Relaxed structures from a DFT study of the aqueous cleavage of the Si-F bond of Si(OSiH3)3-F (a cluster model of fluorinated SiO2) by water (helped by H3PO4); 3 further explicit waters

They can include metastable forms and fragments. Learned potentials proposed many of the starting structures.

The reactants' complex (1 F, 20 H, 11 O, 1 P and 4 Si atoms, singlet), relaxed in B3LYP-D4 in a continuum of water:
37
pbc="F F F"
Si -2.745 -1.705 1.622
O -1.208 -1.095 1.586
Si 0.381 -1.154 1.739
O 1.045 -1.696 0.354
Si 2.495 -2.323 -0.209
O 0.981 0.246 2.206
Si 1.92 1.562 2.524
F 0.746 -2.24 2.867
O 2.453 1.084 -0.853
O -0.783 -1.262 -1.665
P -0.909 0.294 -1.955
O -2.417 0.56 -2.216
O -0.29 1.09 -0.853
O -0.287 0.543 -3.368
O 2.268 0.294 -3.434
O -1.78 2.15 1.175
O -3.876 1.215 -0.239
H -2.728 -3.007 2.33
H -3.603 -0.743 2.346
H -3.22 -1.887 0.236
H 2.528 -3.767 0.112
H 2.509 -2.117 -1.67
H 3.617 -1.626 0.453
H 3.342 1.225 2.291
H 1.5 2.68 1.653
H 1.716 1.928 3.944
H 1.471 1.142 -0.772
H 2.472 0.56 -2.497
H -0.131 -1.482 -0.959
H -3.017 0.809 -1.41
H 2.767 1.998 -0.79
H 0.731 0.414 -3.43
H 2.531 -0.638 -3.497
H -1.627 1.633 1.979
H -1.169 1.763 0.502
H -4.476 1.937 -0.484
H -3.209 1.617 0.381

The products' complex (1 F, 20 H, 11 O, 1 P and 4 Si atoms, singlet), relaxed in B3LYP-D4 in a continuum of water:
37
pbc="F F F"
Si -1.884 -1.152 -1.876
O -0.302 -1.215 -1.421
Si 0.954 -1.233 -0.416
O 1.837 -2.566 -0.642
Si 2.245 -3.883 -1.55
O 1.883 0.082 -0.7
Si 3.507 0.467 -0.734
F -1.387 -2.658 2.089
O -3.331 -1.305 2.246
O -1.369 3.317 2.098
P -1.469 1.776 1.853
O -1.76 1.496 0.334
O -2.541 1.174 2.689
O -0.013 1.253 2.152
O 0.188 2.278 -1.227
O 0.418 4.389 0.563
O 0.486 -1.117 1.145
H -2.108 -2.218 -2.88
H -2.162 0.169 -2.481
H -2.76 -1.378 -0.705
H 3.541 -3.621 -2.216
H 1.194 -4.132 -2.565
H 2.366 -5.048 -0.645
H 4.112 0.16 0.582
H 4.174 -0.318 -1.797
H 3.587 1.913 -1.024
H -2.264 -2.055 2.152
H -3.783 -1.302 1.385
H -0.673 3.798 1.523
H -1.047 1.805 -0.312
H -3.051 -0.355 2.409
H -0.006 2.375 -2.172
H 0.846 1.554 -1.155
H 0.144 5.229 0.163
H 0.429 3.736 -0.176
H -0.194 -1.745 1.508
H 0.193 0.332 1.806

An intermediate (1 F, 20 H, 11 O, 1 P and 4 Si atoms, singlet), relaxed in B3LYP-D4 in a continuum of water:
37
pbc="F F F"
Si 0.003 3.02 -1.697
O 0.759 1.915 -0.699
Si 0.389 1.455 0.845
O 1.295 1.823 2.16
Si 1.292 2.994 3.33
O -0.834 0.328 0.937
Si -2.172 0.227 1.926
F -0.67 2.767 1.091
O 1.64 0.021 0.596
O 0.638 -0.965 -3.222
P -0.087 -1.658 -2.029
O -0.747 -2.893 -2.699
O -1.276 -0.724 -1.557
O 0.819 -1.955 -0.87
O -0.478 -3.551 1.024
O -2.02 -4.365 -1.056
O 2.512 0.606 -2.442
H 0.251 4.4 -1.225
H -1.449 2.748 -1.76
H 0.608 2.833 -3.034
H 0.03 2.953 4.105
H 2.434 2.702 4.225
H 1.464 4.335 2.722
H -1.846 0.792 3.253
H -3.31 0.954 1.32
H -2.5 -1.212 2.043
H 1.992 -0.333 1.429
H 1.355 -0.767 0.026
H 1.407 -0.34 -2.946
H -1.285 -3.513 -2.066
H -1.152 -0.344 -0.65
H -0.978 -2.988 1.634
H 0.034 -2.928 0.461
H -1.519 -4.168 -0.22
H -1.892 -5.312 -1.223
H 2.066 1.057 -1.692
H 3.227 0.087 -2.04

An intermediate (1 F, 20 H, 11 O, 1 P and 4 Si atoms, singlet), relaxed in B3LYP-D4 in a continuum of water:
37
pbc="F F F"
Si -1.196 4.033 -1.137
O -0.608 2.493 -1.129
Si -0.526 1.226 -0.072
O 0.332 0.232 -1.25
Si 1.119 0.705 -2.623
O -1.798 0.117 -0.022
Si -2.617 -0.599 -1.283
F -1.339 2.162 1.165
O 4.086 -3.551 -1.005
O 0.405 -2.499 2.075
P 1.388 -2.305 0.964
O 0.709 -2.193 -0.447
O 2.294 -1.033 1.139
O 2.355 -3.523 0.909
O -1.724 -1.161 2.313
O -1.449 0.995 3.661
O 0.767 1.036 0.993
H -0.897 4.598 -2.474
H -2.663 4.042 -0.92
H -0.536 4.861 -0.099
H 0.173 1.12 -3.685
H 2.076 1.806 -2.355
H 1.874 -0.482 -3.097
H -2.677 0.337 -2.428
H -1.963 -1.86 -1.697
H -3.981 -0.891 -0.79
H 3.039 -3.523 0.151
H 4.729 -2.829 -0.904
H -0.839 -1.702 2.249
H -2.197 1.223 4.235
H 1.767 -0.165 1.09
H -1.845 -0.727 1.417
H -1.609 -0.371 2.963
H 3.652 -3.377 -1.857
H -1.509 1.599 2.89
H 0.553 -1.248 -0.799
H 0.655 1.456 1.859
